Relaxed structures from a DFT study of a free-standing (11-20) film of 10 cation layers cut from wurtzite (P63mc) GaN; bare

They can include metastable forms, forms that only their symmetry keeps from distorting, and reference structures, such as a clean host or a free molecule. Many lattices were held, and may come from another functional. Learned potentials proposed many of the starting structures, and made any amorphous part.

A film (20 Ga and 20 N atoms), relaxed in r2SCAN+rVV10:
40
Lattice="5.1883 0 0 0 5.516 0 0 0 28.3" pbc="T T F"
N 1.952 1.822 6.975
N 4.546 3.691 6.975
Ga 0.137 2.019 7.191
Ga 2.731 3.494 7.191
Ga 2.607 0.904 8.529
Ga 0.013 4.61 8.529
N 4.557 0.917 8.57
N 1.963 4.597 8.57
Ga 0.018 1.843 10.186
N 1.974 1.828 10.167
Ga 2.612 3.671 10.186
N 4.568 3.686 10.167
Ga 2.608 0.918 11.759
N 4.562 0.918 11.765
Ga 0.014 4.596 11.759
N 1.968 4.596 11.765
Ga 0.014 1.84 13.356
N 1.967 1.837 13.354
Ga 2.608 3.675 13.356
N 4.562 3.678 13.354
Ga 2.606 0.917 14.944
N 4.559 0.92 14.945
Ga 0.012 4.598 14.944
N 1.965 4.595 14.945
Ga 0.008 1.839 16.541
N 1.962 1.838 16.534
Ga 2.602 3.677 16.541
N 4.556 3.677 16.534
Ga 2.603 0.913 18.114
N 4.559 0.929 18.133
Ga 0.009 4.602 18.114
N 1.965 4.587 18.133
N 1.953 1.84 19.73
N 4.547 3.676 19.73
Ga 0.002 1.853 19.771
Ga 2.596 3.662 19.771
Ga 2.721 0.737 21.109
Ga 0.127 4.778 21.109
N 4.536 0.934 21.325
N 1.942 4.581 21.324
